Relaxed crystal structures

CeMg2Cd3Zn (Fmm2), relaxed in PBE:
{"group": "Fmm2", "cell": {"a": 5.749, "b": 10.259, "c": 10.716}, "sites": [["Ce", "4a", 0, 0, 0], ["Mg", "8b", 0.25, 0.25, 0.2409], ["Zn", "4a", 0, 0, 0.2904], ["Cd", "4a", 0, 0, 0.6976], ["Cd", "8c", 0, 0.3164, 0.9863]]}

CeHg3Cd2Zn (Fmm2), relaxed in PBE:
{"group": "Fmm2", "cell": {"a": 5.66, "b": 10.133, "c": 11.425}, "sites": [["Ce", "4a", 0, 0, 0], ["Cd", "8b", 0.25, 0.25, 0.2231], ["Zn", "4a", 0, 0, 0.2831], ["Hg", "4a", 0, 0, 0.7046], ["Hg", "8c", 0, 0.3235, 0.9729]]}

CeMg2ZnIn3 (Fmm2), relaxed in PBE:
{"group": "Fmm2", "cell": {"a": 5.67, "b": 10.746, "c": 10.96}, "sites": [["Ce", "4a", 0, 0, 0], ["Mg", "8b", 0.25, 0.25, 0.2363], ["Zn", "4a", 0, 0, 0.2919], ["In", "4a", 0, 0, 0.6996], ["In", "8c", 0, 0.3123, 0.9831]]}

KCeZn4Ge4 (Cmmm), relaxed in PBE:
{"group": "Cmmm", "cell": {"a": 10.722, "b": 6.153, "c": 6.185}, "sites": [["Ce", "2a", 0, 0, 0], ["K", "2c", 0.5, 0, 0.5], ["Zn", "8m", 0.25, 0.25, 0.2529], ["Ge", "4g", 0.3796, 0, 0], ["Ge", "4h", 0.1173, 0, 0.5]]}
